Relaxed structures from a DFT study of these cases:
- a single Mo adatom on bare TiC(100)
- a 2-atom Mo cluster on bare TiC(100)
- a 3-atom Mo cluster on bare TiC(100)
- a 4-atom Mo cluster on bare TiC(100)
- a 5-atom Mo cluster on bare TiC(100)
- a 6-atom Mo cluster on bare TiC(100)

They can include metastable forms and reference structures, such as a clean host or a free molecule. Learned potentials proposed many of the starting structures, and made any amorphous part.

A slab (C52Mo6Ti52, net moment 1.2 μB), relaxed in RPBE with the first 52 atoms held:
110
Lattice="11.0156 0 0 0 11.0156 0 0 0 25" pbc="T T F"
C 0 0 2
Ti 2.118 0.424 2
C 4.237 0.847 2
Ti 6.355 1.271 2
C 8.474 1.695 2
Ti 10.592 2.118 2
C 1.695 2.542 2
Ti 3.813 2.966 2
C 5.932 3.389 2
Ti 8.05 3.813 2
C 10.168 4.237 2
Ti 1.271 4.66 2
C 3.389 5.084 2
Ti 5.508 5.508 2
C 7.626 5.932 2
Ti 9.745 6.355 2
C 0.847 6.779 2
Ti 2.966 7.202 2
C 5.084 7.626 2
Ti 7.202 8.05 2
C 9.321 8.474 2
Ti 0.424 8.897 2
C 2.542 9.321 2
Ti 4.66 9.745 2
C 6.779 10.168 2
Ti 8.897 10.592 2
Ti 0 0 4.16
C 2.118 0.424 4.16
Ti 4.237 0.847 4.16
C 6.355 1.271 4.16
Ti 8.474 1.695 4.16
C 10.592 2.118 4.16
Ti 1.695 2.542 4.16
C 3.813 2.966 4.16
Ti 5.932 3.389 4.16
C 8.05 3.813 4.16
Ti 10.168 4.237 4.16
C 1.271 4.66 4.16
Ti 3.389 5.084 4.16
C 5.508 5.508 4.16
Ti 7.626 5.932 4.16
C 9.745 6.355 4.16
Ti 0.847 6.779 4.16
C 2.966 7.202 4.16
Ti 5.084 7.626 4.16
C 7.202 8.05 4.16
Ti 9.321 8.474 4.16
C 0.424 8.897 4.16
Ti 2.542 9.321 4.16
C 4.66 9.745 4.16
Ti 6.779 10.168 4.16
C 8.897 10.592 4.16
Ti 2.115 0.416 6.307
Ti 6.352 1.275 6.314
Ti 10.592 2.115 6.309
Ti 3.813 2.96 6.344
C 5.94 3.393 6.326
Ti 8.052 3.81 6.307
C 10.174 4.239 6.349
Ti 1.271 4.664 6.317
C 3.386 5.091 6.347
Ti 5.502 5.518 6.312
C 7.63 5.94 6.349
Ti 9.75 6.359 6.308
Ti 2.967 7.195 6.318
Ti 7.207 8.054 6.309
C 9.321 8.476 6.341
Ti 0.423 8.896 6.314
Ti 4.661 9.747 6.326
Ti 8.894 10.595 6.32
C 0.001 11.01 6.343
C 4.244 0.838 6.365
C 8.47 1.692 6.363
C 1.685 2.535 6.354
C 0.853 6.777 6.373
C 5.083 7.625 6.374
C 2.543 9.313 6.359
C 6.78 10.178 6.368
Ti 6.001 3.418 8.419
Ti 10.138 4.231 8.433
Ti 7.693 5.963 8.427
Ti 9.324 8.487 8.435
Ti 2.525 9.344 8.448
Ti 11.005 10.991 8.437
Ti 4.202 0.788 8.493
Ti 8.532 1.692 8.464
Ti 1.637 2.462 8.453
C 3.769 2.93 8.507
Ti 3.383 5.048 8.483
Ti 0.785 6.821 8.48
Ti 5.139 7.689 8.482
Ti 6.808 10.137 8.467
C 2.109 0.392 8.575
C 10.572 2.099 8.567
C 8.084 3.827 8.574
C 9.741 6.373 8.567
C 7.215 8.076 8.579
C 0.409 8.901 8.571
C 4.664 9.736 8.574
C 8.905 10.591 8.571
C 1.23 4.65 8.677
C 5.568 5.517 8.658
C 6.359 1.269 8.806
C 2.961 7.227 8.752
Mo 3.874 3.091 10.517
Mo 6.076 2.018 10.6
Mo 5.22 5.287 10.629
Mo 1.689 4.625 10.672
Mo 3.139 6.678 10.703
Mo 3.397 4.837 12.382

A slab (C52Mo6Ti52), relaxed in PBEsol with the first 52 atoms held:
110
Lattice="11.0156 0 0 0 11.0156 0 0 0 25" pbc="T T F"
C 0 0 2
Ti 2.118 0.424 2
C 4.237 0.847 2
Ti 6.355 1.271 2
C 8.474 1.695 2
Ti 10.592 2.118 2
C 1.695 2.542 2
Ti 3.813 2.966 2
C 5.932 3.389 2
Ti 8.05 3.813 2
C 10.168 4.237 2
Ti 1.271 4.66 2
C 3.389 5.084 2
Ti 5.508 5.508 2
C 7.626 5.932 2
Ti 9.745 6.355 2
C 0.847 6.779 2
Ti 2.966 7.202 2
C 5.084 7.626 2
Ti 7.202 8.05 2
C 9.321 8.474 2
Ti 0.424 8.897 2
C 2.542 9.321 2
Ti 4.66 9.745 2
C 6.779 10.168 2
Ti 8.897 10.592 2
Ti 0 0 4.16
C 2.118 0.424 4.16
Ti 4.237 0.847 4.16
C 6.355 1.271 4.16
Ti 8.474 1.695 4.16
C 10.592 2.118 4.16
Ti 1.695 2.542 4.16
C 3.813 2.966 4.16
Ti 5.932 3.389 4.16
C 8.05 3.813 4.16
Ti 10.168 4.237 4.16
C 1.271 4.66 4.16
Ti 3.389 5.084 4.16
C 5.508 5.508 4.16
Ti 7.626 5.932 4.16
C 9.745 6.355 4.16
Ti 0.847 6.779 4.16
C 2.966 7.202 4.16
Ti 5.084 7.626 4.16
C 7.202 8.05 4.16
Ti 9.321 8.474 4.16
C 0.424 8.897 4.16
Ti 2.542 9.321 4.16
C 4.66 9.745 4.16
Ti 6.779 10.168 4.16
C 8.897 10.592 4.16
Ti 2.114 0.415 6.262
C 4.242 0.836 6.31
Ti 6.352 1.276 6.278
C 8.472 1.693 6.311
Ti 10.591 2.114 6.264
C 1.683 2.533 6.299
Ti 3.812 2.959 6.284
C 5.941 3.394 6.256
Ti 8.052 3.811 6.264
C 10.174 4.239 6.297
Ti 1.268 4.663 6.27
C 3.385 5.09 6.283
Ti 5.505 5.52 6.263
C 7.632 5.94 6.297
Ti 9.75 6.359 6.264
C 0.853 6.777 6.318
Ti 2.967 7.196 6.275
C 5.084 7.628 6.317
Ti 7.208 8.055 6.265
C 9.321 8.477 6.29
Ti 0.423 8.896 6.269
C 2.543 9.314 6.305
Ti 4.662 9.747 6.279
C 6.781 10.176 6.315
Ti 8.894 10.594 6.274
C 0 11.01 6.292
Ti 5.992 3.428 8.313
Ti 10.137 4.23 8.347
Ti 7.694 5.966 8.337
Ti 9.325 8.487 8.344
Ti 11.006 10.992 8.347
Ti 4.201 0.789 8.397
Ti 8.529 1.692 8.373
Ti 1.638 2.459 8.358
C 3.762 2.927 8.387
Ti 3.388 5.042 8.37
Ti 0.787 6.819 8.386
Ti 5.141 7.689 8.386
Ti 2.526 9.342 8.356
Ti 6.806 10.139 8.374
C 2.108 0.39 8.467
C 10.573 2.099 8.463
C 8.085 3.827 8.478
C 1.232 4.648 8.548
C 5.568 5.525 8.521
C 9.743 6.373 8.463
C 7.217 8.078 8.471
C 0.41 8.9 8.467
C 4.662 9.736 8.471
C 8.904 10.591 8.468
C 6.352 1.276 8.647
C 2.963 7.223 8.609
Mo 6.092 2.087 10.399
Mo 3.883 3.098 10.363
Mo 1.717 4.625 10.504
Mo 5.219 5.277 10.46
Mo 3.152 6.662 10.53
Mo 3.412 4.843 12.181
